Relaxed structures: Ibam SiSe2(010) on Fd-3m Ge(110)

2 cells of SiSe2(010) on 3 of Ge(110), with [001] along [001]; the film is strained by −0.1% and −3.3% in the plane and +2.5% along its normal. The learned potential PET-MAD placed the film on the substrate, for up to three pairs of terminations. DFT then relaxed up to 6 Å on each side of the interface, with the rest of the substrate held and the rest of the film rigid, and the same atoms of each slab alone.

The interface (66 Ge, 6 H, 32 Se and 16 Si atoms), relaxed in r2SCAN+rVV10:
120
Lattice="0 5.658 0 -12.0024 0 0 0 0 56" pbc="T T F"
H -11.991 1.942 7.308
H -7.991 1.942 7.308
H -3.99 1.942 7.308
H -10.001 5.136 7.305
H -6 5.136 7.305
H -1.999 5.136 7.305
Ge -11.999 2.852 8.55
Ge -7.998 2.852 8.55
Ge -3.997 2.852 8.55
Ge -9.998 4.229 8.55
Ge -5.997 4.229 8.55
Ge -1.997 4.229 8.55
Ge -9.998 0.001 10.522
Ge -5.998 0.001 10.522
Ge -1.997 0.001 10.522
Ge -11.998 1.418 10.521
Ge -7.998 1.418 10.521
Ge -3.997 1.418 10.521
Ge -12.001 2.829 12.524
Ge -8 2.829 12.524
Ge -3.999 2.829 12.524
Ge -9.999 4.246 12.524
Ge -5.999 4.246 12.524
Ge -1.998 4.246 12.524
Ge -10.002 0 14.525
Ge -6.001 0 14.525
Ge -2 0 14.525
Ge -8.002 1.415 14.525
Ge -4.001 1.415 14.525
Ge 0 1.415 14.525
Ge -8.002 2.829 16.525
Ge -4.001 2.829 16.525
Ge 0 2.829 16.525
Ge -10.002 4.244 16.525
Ge -6.001 4.244 16.525
Ge -2 4.244 16.525
Ge -10.002 0 18.526
Ge -6.001 0 18.526
Ge -2 0 18.526
Ge -8.002 1.415 18.526
Ge -4.001 1.415 18.526
Ge 0 1.415 18.526
Ge -8.002 2.829 20.526
Ge -4.001 2.829 20.526
Ge 0 2.829 20.526
Ge -10.002 4.244 20.526
Ge -6.001 4.244 20.526
Ge -2 4.244 20.526
Ge -10.002 0 22.526
Ge -6.001 0 22.526
Ge -2 0 22.526
Ge -8.002 1.415 22.526
Ge -4.001 1.415 22.526
Ge 0 1.415 22.526
Ge -11.998 2.812 24.536
Ge -4.009 2.81 24.547
Ge -8.003 2.856 24.526
Ge -2.002 4.216 24.526
Ge -10.009 4.263 24.547
Ge -5.997 4.26 24.537
Ge -6.045 0.043 26.542
Ge -0.043 1.371 26.541
Ge -9.972 0.055 26.562
Ge -3.97 1.36 26.562
Ge -8 1.539 26.582
Ge -1.998 5.533 26.581
Ge -0.133 3.106 28.239
Ge -3.894 3.156 28.204
Ge -9.895 3.912 28.198
Ge -6.134 3.963 28.235
Ge -8.004 2.487 28.9
Ge -2.003 4.585 28.899
Se -6.246 0.091 30.933
Se -0.249 1.33 30.933
Se -3.736 2.886 31.501
Se -9.741 4.194 31.488
Si -5.276 1.518 32.446
Si -11.219 2.739 32.412
Si -5.22 4.34 32.416
Si -11.276 5.56 32.442
Se -6.716 2.967 33.441
Se -0.708 4.112 33.446
Se -10.187 1.311 33.844
Se -4.195 0.109 33.854
Se -7.129 0.725 36.335
Se -1.128 0.725 36.335
Se -9.688 3.532 36.338
Se -3.687 3.532 36.338
Si -8.408 2.127 37.581
Si -2.407 2.127 37.581
Si -8.408 4.958 37.56
Si -2.407 4.958 37.56
Se -9.684 0.703 38.808
Se -3.683 0.703 38.808
Se -7.132 3.555 38.807
Se -1.131 3.555 38.807
Se -6.687 0.703 41.281
Se -0.686 0.703 41.281
Se -10.13 3.554 41.278
Se -4.128 3.554 41.278
Si -11.409 2.129 42.503
Si -5.408 2.129 42.503
Si -11.409 4.956 42.524
Si -5.407 4.956 42.524
Se -10.133 0.726 43.75
Se -4.131 0.726 43.75
Se -6.684 3.532 43.751
Se -0.683 3.532 43.751
Se -7.126 0.708 46.237
Se -1.125 0.708 46.237
Se -9.684 3.537 46.237
Se -3.682 3.537 46.237
Si -8.405 2.122 47.47
Si -2.404 2.122 47.47
Si -8.405 4.952 47.47
Si -2.404 4.952 47.47
Se -9.672 0.709 48.712
Se -3.671 0.709 48.712
Se -7.138 3.538 48.711
Se -1.137 3.538 48.711

The strained slab of Ibam SiSe2(010) alone (32 Se and 16 Si atoms), relaxed in r2SCAN+rVV10:
48
Lattice="0 5.658 0 -12.0024 0 0 0 0 30.72" pbc="T T F"
Se -6.688 0.715 6.703
Se -0.684 0.716 6.702
Se -10.163 3.545 6.703
Se -4.165 3.543 6.7
Si -11.425 2.13 7.949
Si -5.425 2.129 7.947
Si -11.425 4.96 7.948
Si -5.425 4.959 7.947
Se -10.14 0.716 9.181
Se -4.138 0.715 9.178
Se -6.708 3.545 9.18
Se -0.708 3.546 9.18
Se -7.145 0.732 11.653
Se -1.143 0.732 11.653
Se -9.704 3.539 11.655
Se -3.702 3.539 11.655
Si -8.424 2.134 12.899
Si -2.422 2.134 12.899
Si -8.424 4.965 12.877
Si -2.423 4.965 12.877
Se -9.7 0.71 14.125
Se -3.699 0.71 14.125
Se -7.148 3.562 14.125
Se -1.147 3.562 14.125
Se -6.703 0.71 16.598
Se -0.702 0.71 16.598
Se -10.145 3.561 16.596
Se -4.144 3.561 16.596
Si -11.425 2.136 17.82
Si -5.423 2.136 17.82
Si -11.424 4.963 17.842
Si -5.423 4.963 17.842
Se -10.148 0.733 19.068
Se -4.147 0.733 19.068
Se -6.699 3.539 19.068
Se -0.698 3.539 19.068
Se -7.142 0.715 21.555
Se -1.141 0.715 21.555
Se -9.699 3.544 21.555
Se -3.698 3.544 21.555
Si -8.421 2.129 22.787
Si -2.42 2.129 22.787
Si -8.421 4.959 22.788
Si -2.42 4.959 22.788
Se -9.688 0.716 24.029
Se -3.686 0.716 24.029
Se -7.154 3.545 24.028
Se -1.153 3.545 24.028
